Relaxed structures from a DFT study of these cases:
- (cyclopentadienyl)tris(dimethylamido)hafnium adsorbed on a full inhibitor layer of ethanethiol (bound by EtSH → C2H5S* + ½ H2; 6.1 per nm²) on bare W(110)
- the reaction HfCp(NMe2)3 → C11H22HfN3* + H* (by C-H scission; HfCp(NMe2)3 = (cyclopentadienyl)tris(dimethylamido)hafnium) at a full inhibitor layer of ethanethiol (bound by EtSH → C2H5S* + ½ H2; 6.1 per nm²) on bare W(110)
- the reaction HfCp(NMe2)3 → Hf(C5H5)(NMe2)2* + NMe2* (HfCp(NMe2)3 = (cyclopentadienyl)tris(dimethylamido)hafnium) at a full inhibitor layer of ethanethiol (bound by EtSH → C2H5S* + ½ H2; 6.1 per nm²) on bare W(110)
- the reaction [C2H5S]* + HfCp(NMe2)3 → NMe2* + [C2H5S]Hf(C5H5)(NMe2)2 (HfCp(NMe2)3 = (cyclopentadienyl)tris(dimethylamido)hafnium) at a full inhibitor layer of ethanethiol (bound by EtSH → C2H5S* + ½ H2; 6.1 per nm²) on bare W(110)
- (cyclopentadienyl)tris(dimethylamido)hafnium adsorbed on a full inhibitor layer of ethanethiol (bound by EtSH → C2H5S* + ½ H2; 6.1 per nm²), less one molecule per cell, on bare W(110)
- the reaction HfCp(NMe2)3 → C11H22HfN3* + H* (by C-H scission; HfCp(NMe2)3 = (cyclopentadienyl)tris(dimethylamido)hafnium) at a full inhibitor layer of ethanethiol (bound by EtSH → C2H5S* + ½ H2; 6.1 per nm²), less one molecule per cell, on bare W(110)
- the reaction [C2H5S]* + HfCp(NMe2)3 → NMe2* + [C2H5S]Hf(C5H5)(NMe2)2 (HfCp(NMe2)3 = (cyclopentadienyl)tris(dimethylamido)hafnium) at a full inhibitor layer of ethanethiol (bound by EtSH → C2H5S* + ½ H2; 6.1 per nm²), less one molecule per cell, on bare W(110)
- the reaction HfCp(NMe2)3 → Hf(C5H5)(NMe2)2* + NMe2* (HfCp(NMe2)3 = (cyclopentadienyl)tris(dimethylamido)hafnium) at a full inhibitor layer of ethanethiol (bound by EtSH → C2H5S* + ½ H2; 6.1 per nm²), less one molecule per cell, on bare W(110)

They can include metastable forms and reference structures, such as a clean host or a free molecule. Learned potentials proposed many of the starting structures, and made any amorphous part.

A slab (C29H68HfN3S9W84), relaxed in r2SCAN+rVV10 with the first 42 atoms held:
194
Lattice="12.9382 0 0 -5.9863 11.47 0 0 0 32.5" pbc="T T F"
W 3.862 0.273 6
W 11.586 0.819 6
W 6.373 1.365 6
W 1.159 1.912 6
W 8.883 2.458 6
W 3.669 3.004 6
W -1.545 3.55 6
W 6.179 4.096 6
W 0.965 4.643 6
W 8.69 5.189 6
W 3.476 5.735 6
W -1.738 6.281 6
W 5.986 6.827 6
W 0.772 7.374 6
W 8.497 7.92 6
W 3.283 8.466 6
W -1.931 9.012 6
W 5.793 9.558 6
W 0.579 10.104 6
W -4.635 10.651 6
W 3.09 11.197 6
W 0 0 8.235
W 7.724 0.546 8.235
W 2.51 1.092 8.235
W 10.235 1.639 8.235
W 5.021 2.185 8.235
W -0.193 2.731 8.235
W 7.531 3.277 8.235
W 2.317 3.823 8.235
W 10.042 4.37 8.235
W 4.828 4.916 8.235
W -0.386 5.462 8.235
W 7.338 6.008 8.235
W 2.124 6.554 8.235
W -3.09 7.101 8.235
W 4.635 7.647 8.235
W -0.579 8.193 8.235
W 7.145 8.739 8.235
W 1.931 9.285 8.235
W -3.283 9.832 8.235
W 4.441 10.378 8.235
W -0.772 10.924 8.235
W 3.863 0.267 10.476
W 11.588 0.814 10.461
W 6.37 1.368 10.469
W 1.159 1.915 10.466
W 8.887 2.458 10.472
W 3.67 3.009 10.487
W -1.555 3.548 10.462
W 6.18 4.093 10.476
W 0.966 4.638 10.459
W 8.701 5.199 10.478
W 3.474 5.746 10.456
W -1.731 6.273 10.468
W 5.986 6.838 10.485
W 0.766 7.377 10.459
W 8.494 7.906 10.475
W 3.28 8.464 10.462
W -1.932 9.003 10.481
W 5.787 9.567 10.46
W 0.589 10.109 10.461
W -4.637 10.649 10.489
W 3.083 11.2 10.464
W -0.004 0.009 12.626
W 5.018 2.172 12.623
W -0.195 2.711 12.642
W 2.316 3.833 12.621
W -0.387 5.45 12.648
W 7.325 5.962 12.606
W 2.122 6.547 12.645
W 4.631 7.654 12.629
W -0.561 8.208 12.613
W -3.283 9.841 12.608
W 4.443 10.368 12.636
W 7.723 0.544 12.656
W 2.503 1.099 12.741
W 10.224 1.646 12.68
W 7.528 3.265 12.663
W 10.046 4.354 12.671
W 4.808 4.912 12.736
W 1.913 9.288 12.669
W -0.778 10.934 12.673
W -3.065 7.092 12.753
W 7.146 8.748 12.754
S 8.091 7.258 14.439
S 1.358 2.613 14.548
S 5.826 3.562 14.523
S 5.996 10.17 14.539
S 3.657 6.468 14.551
S -1.193 6.772 14.558
S -2.407 11.14 14.553
S 9.735 2.966 14.705
S 1.414 10.634 14.68
H 4.074 2.281 15.63
H 0.804 7.553 15.634
H -0.992 2.864 15.678
H -0.445 8.793 15.727
H -2.671 8.98 15.659
H 3.608 10.732 15.704
H 0.512 0.25 15.752
H 11.742 0.706 15.813
H 2.62 4.319 15.759
H 0.873 4.596 15.801
H 3.275 8.494 15.755
H -4.144 9.952 15.755
C 1.655 3.846 15.943
C -0.244 7.731 15.881
C -3.062 9.972 15.89
C 6.454 11.349 15.94
H 8.672 0.746 15.975
C 4.973 2.775 16.003
C 11.019 3.328 16.012
H -1.772 4.409 16.022
C 3.807 7.587 16.047
C 2.636 11.126 16.005
H 6.066 0.933 16.086
H 8.369 4.817 16.173
C 7.744 6.876 16.215
H 4.865 7.829 16.163
H 6.679 6.635 16.253
H 9.671 5.964 16.484
H 4.688 3.626 16.626
C 5.907 1.82 16.702
C 8.623 5.745 16.692
H 7.927 7.81 16.754
H 6.883 2.277 16.887
H 2.166 6.665 17.11
H 10.389 1.722 17.329
C 1.594 3.16 17.291
C 3.22 6.907 17.265
C -0.629 7.258 17.265
C -2.645 10.47 17.258
C 6.318 10.664 17.283
H 2.965 0.01 17.438
H 2.405 2.435 17.399
H 0.649 2.63 17.427
C 10.55 2.803 17.355
H -0.453 6.185 17.386
H 2.073 9.524 17.356
H 7.03 9.841 17.385
H 5.313 10.257 17.422
H -1.557 10.492 17.351
C 2.18 10.611 17.356
H 3.749 5.981 17.499
H -1.684 7.45 17.475
H 1.215 11.038 17.637
H 5.486 1.503 17.662
H 9.611 3.27 17.659
H 8.508 5.601 17.771
H 6.464 4.53 17.88
H -0.038 7.783 18.023
H -3.04 9.816 18.043
H 11.291 3.016 18.133
H 1.694 3.897 18.095
H 3.297 7.555 18.143
H 2.902 10.88 18.135
H 6.514 11.375 18.092
H 6.533 7.102 18.64
C 5.966 4.949 18.742
H 7.54 2.617 19.033
H -3.705 7.571 18.975
H -2.367 5.449 19.052
C 6.007 6.307 19.146
H 4.947 3.186 19.642
C 5.161 4.245 19.666
H 8.848 1.721 19.804
C 7.842 2.138 19.964
C 9.037 7.382 20.044
H 7.165 1.286 20.141
C -2.686 5.333 20.099
H 10.199 4.267 20.321
N 8.969 5.966 20.34
C 5.228 6.44 20.315
H 8.107 7.892 20.31
C 4.708 5.164 20.64
H -3.09 7.866 20.608
H -1.9 5.78 20.727
Hf 7.259 5.028 20.943
H 5.064 7.351 20.873
N 7.833 3.075 21.068
H 4.073 4.936 21.483
H 9.295 2.032 22.182
C 8.271 2.423 22.288
H 7.627 1.566 22.54
N 7.187 5.593 22.899
H 8.809 6.918 22.91
H 8.26 3.121 23.124
H 5.564 4.311 23.294
C 8.013 6.573 23.571
C 6.142 5.105 23.775
H 7.429 7.448 23.896
H 5.442 5.9 24.076
H 8.48 6.147 24.472
H 6.567 4.679 24.696

A slab (C18H45S9W84), relaxed in r2SCAN+rVV10 with the first 42 atoms held:
156
Lattice="12.9382 0 0 -5.9863 11.47 0 0 0 25" pbc="T T F"
W 3.862 0.273 6
W 11.586 0.819 6
W 6.373 1.365 6
W 1.159 1.912 6
W 8.883 2.458 6
W 3.669 3.004 6
W -1.545 3.55 6
W 6.179 4.096 6
W 0.965 4.643 6
W 8.69 5.189 6
W 3.476 5.735 6
W -1.738 6.281 6
W 5.986 6.827 6
W 0.772 7.374 6
W 8.497 7.92 6
W 3.283 8.466 6
W -1.931 9.012 6
W 5.793 9.558 6
W 0.579 10.104 6
W -4.635 10.651 6
W 3.09 11.197 6
W 0 0 8.235
W 7.724 0.546 8.235
W 2.51 1.092 8.235
W 10.235 1.639 8.235
W 5.021 2.185 8.235
W -0.193 2.731 8.235
W 7.531 3.277 8.235
W 2.317 3.823 8.235
W 10.042 4.37 8.235
W 4.828 4.916 8.235
W -0.386 5.462 8.235
W 7.338 6.008 8.235
W 2.124 6.554 8.235
W -3.09 7.101 8.235
W 4.635 7.647 8.235
W -0.579 8.193 8.235
W 7.145 8.739 8.235
W 1.931 9.285 8.235
W -3.283 9.832 8.235
W 4.441 10.378 8.235
W -0.772 10.924 8.235
W 0.761 7.381 10.449
W 3.86 0.27 10.466
W 11.593 0.814 10.473
W 6.375 1.361 10.49
W 1.155 1.924 10.466
W 8.894 2.456 10.47
W 3.687 3.017 10.482
W -1.547 3.548 10.463
W 6.19 4.081 10.469
W 0.974 4.638 10.469
W 8.697 5.19 10.487
W 3.475 5.729 10.474
W -1.727 6.278 10.462
W 5.977 6.813 10.48
W 8.486 7.916 10.459
W 3.29 8.461 10.456
W -1.935 9.008 10.491
W 5.782 9.571 10.455
W 0.583 10.108 10.464
W -4.634 10.657 10.466
W 3.087 11.192 10.47
W 7.737 0.541 12.631
W 2.514 1.104 12.65
W 5 2.18 12.627
W 10.041 4.371 12.623
W -0.411 5.451 12.638
W 7.315 5.965 12.63
W 2.111 6.576 12.622
W 4.658 7.7 12.632
W -0.574 8.199 12.615
W 7.174 8.752 12.618
W 1.931 9.27 12.645
W -3.28 9.841 12.618
W -0.004 0.016 12.68
W 10.224 1.64 12.656
W -0.194 2.725 12.68
W 7.527 3.258 12.744
W 2.268 3.793 12.694
W 4.465 10.373 12.693
W -0.773 10.918 12.737
W 4.815 4.92 12.774
W -3.097 7.104 12.771
S 3.714 6.361 14.402
S 8.025 7.404 14.419
S -1.335 6.764 14.507
S 1.045 10.553 14.511
S -2.578 11.271 14.54
S 9.401 2.974 14.577
S 5.845 3.46 14.554
S 0.941 3.582 14.742
S 5.818 10.616 14.742
H -3.182 9.195 15.647
H 5.483 1.345 15.675
H 0.938 1.357 15.726
H 11.883 1.384 15.691
H -1.561 3.832 15.677
H 0.395 7.912 15.696
H -4.511 10.362 15.681
H 10.044 4.978 15.793
H -1.109 8.83 15.769
H 7.967 0.856 15.914
C 10.319 3.931 15.923
C -0.672 7.84 15.896
C -3.442 10.232 15.86
C 11.402 0.457 16.001
H 10.329 0.623 15.958
H 2.467 2.178 15.959
C 1.389 2.305 16.02
C 5.263 2.371 15.97
H 4.183 2.499 15.984
H 2.875 10.789 15.994
C 1.886 11.246 16.043
H 6.371 5.682 16.161
H 8.013 5.128 16.35
C 3.818 6.325 16.264
C 7.811 7.271 16.265
H 4.04 5.286 16.517
H 1.688 6.204 16.498
H 4.667 6.958 16.527
H 7.111 8.076 16.504
H 2.341 7.848 16.589
C 7.314 5.904 16.656
H 8.785 7.508 16.698
C 2.521 6.807 16.863
H 6.992 2.65 17.235
C -0.984 7.21 17.236
C -3.008 10.655 17.247
C 5.908 2.764 17.28
C 9.982 3.42 17.308
H -0.596 6.19 17.289
C 1.134 10.86 17.298
H 0.128 11.281 17.302
H 2.795 0.249 17.413
H 10.218 2.361 17.414
C 0.952 2.781 17.391
H -0.13 2.914 17.437
H -2.06 7.168 17.419
H 1.045 9.775 17.387
H -1.945 10.466 17.405
H 6.944 11.273 17.393
C 5.865 11.445 17.367
H 8.926 3.555 17.545
H 5.686 3.798 17.545
H 1.415 3.741 17.635
H 5.374 10.503 17.625
H 7.171 5.84 17.74
H 2.555 6.736 17.955
H -0.529 7.79 18.045
H -3.565 10.095 18.006
H 11.612 0.706 18.146
H 5.535 2.123 18.084
H 10.561 3.972 18.057
H 1.234 2.061 18.165
H 1.658 11.233 18.184

A slab (C29H68HfN3S9W84), relaxed in r2SCAN+rVV10 with the first 42 atoms held:
194
Lattice="12.9382 0 0 -5.9863 11.47 0 0 0 32.5" pbc="T T F"
W 3.862 0.273 6
W 11.586 0.819 6
W 6.373 1.365 6
W 1.159 1.912 6
W 8.883 2.458 6
W 3.669 3.004 6
W -1.545 3.55 6
W 6.179 4.096 6
W 0.965 4.643 6
W 8.69 5.189 6
W 3.476 5.735 6
W -1.738 6.281 6
W 5.986 6.827 6
W 0.772 7.374 6
W 8.497 7.92 6
W 3.283 8.466 6
W -1.931 9.012 6
W 5.793 9.558 6
W 0.579 10.104 6
W -4.635 10.651 6
W 3.09 11.197 6
W 0 0 8.235
W 7.724 0.546 8.235
W 2.51 1.092 8.235
W 10.235 1.639 8.235
W 5.021 2.185 8.235
W -0.193 2.731 8.235
W 7.531 3.277 8.235
W 2.317 3.823 8.235
W 10.042 4.37 8.235
W 4.828 4.916 8.235
W -0.386 5.462 8.235
W 7.338 6.008 8.235
W 2.124 6.554 8.235
W -3.09 7.101 8.235
W 4.635 7.647 8.235
W -0.579 8.193 8.235
W 7.145 8.739 8.235
W 1.931 9.285 8.235
W -3.283 9.832 8.235
W 4.441 10.378 8.235
W -0.772 10.924 8.235
W -1.558 3.554 10.45
W 0.763 7.377 10.444
W 3.871 0.255 10.461
W 11.596 0.813 10.47
W 6.374 1.375 10.487
W 1.16 1.914 10.474
W 8.89 2.451 10.465
W 3.669 2.997 10.505
W 6.182 4.091 10.458
W 0.964 4.637 10.463
W 8.68 5.175 10.48
W 3.472 5.733 10.469
W -1.746 6.278 10.466
W 5.983 6.814 10.493
W 8.483 7.918 10.458
W 3.293 8.457 10.467
W -1.933 9.006 10.465
W 5.792 9.574 10.474
W 0.582 10.105 10.469
W -4.623 10.667 10.486
W 3.084 11.189 10.468
W 7.734 0.545 12.637
W 10.207 1.619 12.638
W 5.013 2.172 12.616
W -0.222 2.741 12.627
W 10.035 4.368 12.608
W 2.092 6.528 12.625
W 4.679 7.675 12.647
W -0.56 8.183 12.594
W -3.274 9.804 12.622
W 7.521 3.283 12.749
W 2.317 3.829 12.664
W -0.394 5.435 12.662
W 7.349 6.016 12.681
W -3.065 7.079 12.659
W 7.21 8.731 12.683
W 1.906 9.267 12.682
W 4.47 10.399 12.698
W -0.764 10.915 12.676
W 6.926 11.439 12.692
W 2.517 1.088 12.787
W 4.838 4.913 12.762
H 3.59 9.042 13.701
S 1.353 2.486 14.429
S 3.671 6.285 14.384
S 9.252 2.942 14.52
S -1.429 6.81 14.475
S 1.047 10.595 14.533
S 5.87 3.552 14.585
S -2.607 11.081 14.587
S 7.772 7.441 14.684
S 5.81 10.687 14.783
H 4.111 2.151 15.538
H 5.665 1.331 15.556
H 11.96 1.506 15.562
H -2.016 4.319 15.621
H 9.324 5.087 15.633
H 5.594 7.407 15.749
H -1.44 8.872 15.712
C 5.164 2.27 15.788
C 9.863 4.158 15.827
C 11.446 0.626 15.947
H 10.377 0.824 15.894
C -0.966 7.913 15.923
H 0.113 8.053 15.866
H -3.638 9.29 15.864
H -4.624 10.746 15.857
H 8.076 0.766 16.011
H 1.339 6.395 16.029
C -3.611 10.371 16.013
H 3.219 4.759 16.144
C 6.61 7.422 16.14
H 2.905 10.653 16.055
C 1.936 11.157 16.094
C 3.395 5.836 16.168
C 1.454 2.535 16.296
H 0.544 4.491 16.309
H 2.49 2.773 16.538
H 1.24 1.519 16.629
H 6.805 5.313 16.553
H 2.388 7.684 16.614
H 6.775 8.395 16.614
H 4.314 6.046 16.715
C 2.201 6.61 16.664
H -0.545 3.189 16.772
C 0.479 3.548 16.854
C 6.933 6.269 17.066
C 5.39 2.713 17.218
C 9.614 3.618 17.218
H -2.513 7.161 17.224
C -1.428 7.293 17.224
H 0.909 9.708 17.331
C -3.007 10.76 17.346
C 1.122 10.782 17.314
H 0.162 11.304 17.32
C 11.867 0.248 17.355
H 3.067 0.374 17.45
H 10.125 2.666 17.372
H 6.456 2.779 17.446
H 8.547 3.461 17.396
H 4.946 3.691 17.418
H -0.97 6.312 17.381
H 7.967 6.327 17.417
H 6.914 11.362 17.391
H -2.009 10.333 17.463
H 1.962 6.335 17.695
H 5.244 10.917 17.742
H 4.944 1.991 17.911
H 0.691 3.739 17.91
H 6.283 6.274 17.95
H 4.758 8.462 17.896
H 11.785 1.106 18.032
H 9.98 4.324 17.971
H -1.163 7.928 18.076
H 3.016 9.089 18.155
H -3.629 10.388 18.168
H 1.656 11.037 18.236
C 4.001 8.889 18.547
H 9.253 1.247 18.986
H 1.308 7.849 19.205
H 6.324 9.622 19.546
H 6.856 1.361 19.609
N 4.276 9.206 19.816
C 9.452 1.018 20.043
H -0.171 9.938 19.98
H 10.382 0.445 20.086
H 5.97 7.965 20.056
C 1.161 8.178 20.222
C 5.677 9.013 20.188
N 8.35 0.279 20.643
C 7.15 1.085 20.633
H 9.62 1.975 20.561
C 0.379 9.277 20.634
H 6.316 0.557 21.095
H 7.302 2.023 21.185
H 5.837 9.302 21.224
Hf 2.798 9.848 21.219
H 2.391 6.727 21.386
C 1.74 7.59 21.376
C 0.471 9.379 22.042
C 1.309 8.333 22.503
H -0.01 10.121 22.663
N 3.944 10.149 22.872
H 9.829 0.77 22.967
H 4.259 8.079 23.103
H 1.575 8.141 23.532
C 4.247 11.401 23.534
H 11.32 0.074 23.635
C 4.471 9.024 23.615
H 5.563 9.094 23.729
H 3.822 11.436 24.548
H 4.043 8.961 24.628

A slab (C29H68HfN3S9W84), relaxed in r2SCAN+rVV10 with the first 42 atoms held:
194
Lattice="12.9382 0 0 -5.9863 11.47 0 0 0 32.5" pbc="T T F"
W 3.862 0.273 6
W 11.586 0.819 6
W 6.373 1.365 6
W 1.159 1.912 6
W 8.883 2.458 6
W 3.669 3.004 6
W -1.545 3.55 6
W 6.179 4.096 6
W 0.965 4.643 6
W 8.69 5.189 6
W 3.476 5.735 6
W -1.738 6.281 6
W 5.986 6.827 6
W 0.772 7.374 6
W 8.497 7.92 6
W 3.283 8.466 6
W -1.931 9.012 6
W 5.793 9.558 6
W 0.579 10.104 6
W -4.635 10.651 6
W 3.09 11.197 6
W 0 0 8.235
W 7.724 0.546 8.235
W 2.51 1.092 8.235
W 10.235 1.639 8.235
W 5.021 2.185 8.235
W -0.193 2.731 8.235
W 7.531 3.277 8.235
W 2.317 3.823 8.235
W 10.042 4.37 8.235
W 4.828 4.916 8.235
W -0.386 5.462 8.235
W 7.338 6.008 8.235
W 2.124 6.554 8.235
W -3.09 7.101 8.235
W 4.635 7.647 8.235
W -0.579 8.193 8.235
W 7.145 8.739 8.235
W 1.931 9.285 8.235
W -3.283 9.832 8.235
W 4.441 10.378 8.235
W -0.772 10.924 8.235
W 3.855 0.256 10.463
W 11.595 0.813 10.459
W 6.378 1.378 10.477
W 1.155 1.91 10.479
W 8.889 2.459 10.46
W 3.656 2.989 10.481
W -1.549 3.552 10.462
W 6.168 4.098 10.461
W 0.968 4.639 10.462
W 8.688 5.187 10.49
W 3.472 5.741 10.465
W -1.738 6.285 10.472
W 5.987 6.831 10.47
W 0.771 7.368 10.469
W 8.487 7.924 10.474
W 3.29 8.457 10.468
W -1.936 8.996 10.479
W 5.789 9.568 10.469
W 0.574 10.1 10.466
W -4.62 10.663 10.488
W 3.082 11.192 10.462
W 7.742 0.55 12.62
W 10.221 1.619 12.632
W 5.025 2.155 12.611
W -0.206 2.728 12.646
W 2.321 3.832 12.622
W 10.045 4.366 12.617
W 4.839 4.909 12.641
W -0.385 5.449 12.649
W 7.336 6.002 12.625
W -0.571 8.191 12.627
W -0.751 10.919 12.64
W 7.536 3.28 12.75
W 2.132 6.512 12.684
W -3.093 7.088 12.743
W 4.638 7.611 12.684
W 7.154 8.738 12.661
W 1.904 9.272 12.66
W -3.274 9.827 12.674
W 4.471 10.396 12.673
W 6.928 11.452 12.678
W 2.535 1.075 12.8
H 3.579 9.077 13.656
S 1.39 2.542 14.498
S 9.274 2.914 14.51
S 5.767 3.563 14.494
S -1.35 6.79 14.492
S 0.942 10.58 14.48
S 7.983 7.431 14.564
S 3.528 6.675 14.729
S 5.818 10.654 14.741
S -2.826 11.079 14.731
H 6.087 6.305 15.592
H 10.481 0.945 15.743
H 2.677 4.197 15.743
H 9.655 5.017 15.673
H 2.386 8.586 15.698
H 7.823 0.924 15.848
H 12.202 1.315 15.845
H 4.295 2.148 15.791
H -1.899 3.92 15.795
H -1.113 8.779 15.845
C 9.956 3.991 15.894
H -4.667 9.963 15.866
C 11.457 0.529 15.984
C 5.236 2.64 16.037
C 1.912 3.481 16.048
H 0.276 4.867 15.971
C 7.068 6.587 15.977
C -0.854 7.735 16.036
C 3.261 8.014 16.009
H 4.137 8.665 15.971
H 2.78 10.901 15.986
C 1.769 11.314 15.998
H 1.291 0.248 16.11
H 0.233 7.638 16.095
C -4.057 10.832 16.109
H 5.997 1.873 16.179
H 7.635 5.681 16.201
H 2.351 2.721 16.7
C 0.718 4.157 16.674
H 6.421 8.433 16.881
H -0.047 3.432 16.963
H 4.496 4.444 16.97
H -2.657 7.22 17.1
H -0.059 11.256 17.135
C 9.446 3.502 17.233
C 5.136 3.593 17.21
C -1.575 7.152 17.234
C 6.977 7.533 17.156
C 0.983 10.938 17.235
H 8.354 3.544 17.279
H 9.742 2.467 17.414
H -1.319 6.099 17.373
H 2.183 6.758 17.406
C 3.077 7.386 17.375
H -2.666 9.787 17.391
H 0.984 9.854 17.382
C -3.311 10.668 17.418
C 5.507 11.408 17.381
H 6.117 3.983 17.491
H 7.967 7.842 17.503
H 4.753 10.624 17.493
H 3.303 0.07 17.627
H 1.022 4.703 17.574
H 3.933 6.762 17.643
H 6.48 10.962 17.602
H 9.843 4.12 18.045
H 6.46 7.05 17.992
H 11.295 0.708 18.135
H 4.711 3.082 18.079
H -1.31 7.689 18.149
H 2.978 8.16 18.145
H 1.409 11.417 18.123
H -4.009 10.544 18.253
H -0.943 10.198 18.99
H 3.256 10.185 19.298
H 1.116 8.587 19.57
H 5.342 1.156 19.693
H 9.457 1.394 19.656
C -0.786 9.689 19.929
C 8.53 1.211 20.188
C 0.305 8.838 20.238
H 7.831 2.018 20.353
H 5.368 2.771 20.392
C 3.266 10.443 20.364
H 3.907 1.773 20.535
C 5.007 1.745 20.555
H 4.268 10.81 20.611
N 2.263 11.459 20.662
H 3.08 9.537 20.942
C -1.636 9.741 21.057
H -2.549 10.311 21.134
C 0.133 8.37 21.558
Hf 0.491 10.891 21.696
N 5.522 1.201 21.797
H 0.805 7.714 22.091
C -1.062 8.938 22.071
C 5.121 1.992 22.938
H 5.499 3.022 22.863
H 4.025 2.055 23.021
H -1.471 8.781 23.058
H 8.078 1.014 23.211
N 1.187 10.604 23.581
H 5.503 1.553 23.86
C 8.052 0.229 23.974
H 3.099 11.354 24.125
H 0.483 8.775 24.325
C 1.131 9.6 24.615
H 2.129 9.188 24.83
H 7.714 0.694 24.911
H 0.748 10.017 25.557

A slab (C18H45S9W84), relaxed in r2SCAN+rVV10 with the first 42 atoms held:
156
Lattice="12.9382 0 0 -5.9863 11.47 0 0 0 25" pbc="T T F"
W 3.862 0.273 6
W 11.586 0.819 6
W 6.373 1.365 6
W 1.159 1.912 6
W 8.883 2.458 6
W 3.669 3.004 6
W -1.545 3.55 6
W 6.179 4.096 6
W 0.965 4.643 6
W 8.69 5.189 6
W 3.476 5.735 6
W -1.738 6.281 6
W 5.986 6.827 6
W 0.772 7.374 6
W 8.497 7.92 6
W 3.283 8.466 6
W -1.931 9.012 6
W 5.793 9.558 6
W 0.579 10.104 6
W -4.635 10.651 6
W 3.09 11.197 6
W 0 0 8.235
W 7.724 0.546 8.235
W 2.51 1.092 8.235
W 10.235 1.639 8.235
W 5.021 2.185 8.235
W -0.193 2.731 8.235
W 7.531 3.277 8.235
W 2.317 3.823 8.235
W 10.042 4.37 8.235
W 4.828 4.916 8.235
W -0.386 5.462 8.235
W 7.338 6.008 8.235
W 2.124 6.554 8.235
W -3.09 7.101 8.235
W 4.635 7.647 8.235
W -0.579 8.193 8.235
W 7.145 8.739 8.235
W 1.931 9.285 8.235
W -3.283 9.832 8.235
W 4.441 10.378 8.235
W -0.772 10.924 8.235
W 3.853 0.259 10.464
W 11.593 0.81 10.465
W 6.376 1.377 10.476
W 1.154 1.912 10.479
W 8.889 2.459 10.461
W 3.656 2.992 10.479
W -1.548 3.552 10.462
W 6.169 4.098 10.462
W 0.969 4.64 10.462
W 8.689 5.186 10.488
W 3.474 5.743 10.462
W -1.736 6.286 10.472
W 5.99 6.831 10.467
W 0.77 7.369 10.466
W 8.489 7.924 10.472
W 3.289 8.459 10.462
W -1.935 8.999 10.48
W 5.787 9.568 10.468
W 0.577 10.104 10.469
W -4.621 10.664 10.489
W 3.083 11.193 10.458
W 7.746 0.544 12.621
W 10.221 1.622 12.634
W 5.022 2.16 12.613
W -0.204 2.73 12.646
W 2.322 3.843 12.619
W 10.049 4.364 12.618
W 4.846 4.912 12.637
W -0.38 5.454 12.647
W 7.342 6.001 12.628
W -0.568 8.195 12.623
W 1.93 9.278 12.635
W 7.534 3.279 12.748
W 2.144 6.536 12.684
W -3.087 7.092 12.739
W 4.633 7.644 12.667
W 7.153 8.733 12.655
W -3.278 9.826 12.67
W 4.452 10.369 12.684
W -0.751 10.925 12.655
W 6.927 11.454 12.675
W 2.53 1.078 12.796
S 1.391 2.552 14.499
S 9.279 2.925 14.511
S 5.753 3.557 14.496
S -1.348 6.78 14.5
S 0.971 10.588 14.474
S 7.985 7.429 14.562
S 3.532 6.766 14.719
S 5.789 10.626 14.729
S -2.825 11.082 14.719
H 6.091 6.296 15.579
H 10.449 0.916 15.737
H 2.667 4.236 15.718
H 9.663 5.024 15.677
H 2.356 8.659 15.651
H 12.172 1.276 15.847
H 4.278 2.177 15.819
H -1.896 3.923 15.804
H -1.053 8.818 15.771
H 7.769 0.943 15.875
C 9.959 3.997 15.899
H 4.099 8.765 15.938
H -4.631 9.924 15.865
C 11.422 0.493 15.983
C 1.913 3.514 16.035
H 0.258 4.879 15.962
C 7.073 6.572 15.967
H 0.293 7.675 16.012
C -0.794 7.779 15.988
C 3.233 8.102 15.98
H 2.757 10.942 16.023
C 1.738 11.332 16.023
H 1.266 0.211 16.075
C 5.23 2.654 16.052
C -4.053 10.818 16.098
H 5.977 1.873 16.183
H 7.639 5.664 16.183
H 2.365 2.765 16.69
C 0.716 4.18 16.665
H 6.418 8.406 16.891
H -0.037 3.446 16.966
H 4.481 4.433 17.028
C 9.442 3.513 17.237
C 5.164 3.606 17.228
H -2.557 7.335 17.152
C -1.471 7.256 17.239
C 6.98 7.507 17.155
H -0.094 11.24 17.169
H 8.35 3.536 17.269
C 0.949 10.928 17.251
H 9.76 2.488 17.437
H 6.144 4.032 17.448
H -1.22 6.209 17.418
H 2.177 6.824 17.373
C 3.046 7.485 17.352
H 0.962 9.844 17.384
H -2.619 9.864 17.408
C -3.312 10.708 17.415
C 5.466 11.369 17.378
H 7.969 7.817 17.504
H 4.702 10.596 17.497
H 3.254 0.142 17.621
H 1.022 4.733 17.558
H 3.92 6.897 17.642
H 6.434 10.91 17.593
H 9.816 4.151 18.044
H 6.468 7.013 17.987
H 11.271 0.67 18.133
H 4.815 3.079 18.122
H -1.157 7.836 18.113
H 2.899 8.263 18.108
H 1.377 11.387 18.147
H -4.014 10.56 18.241
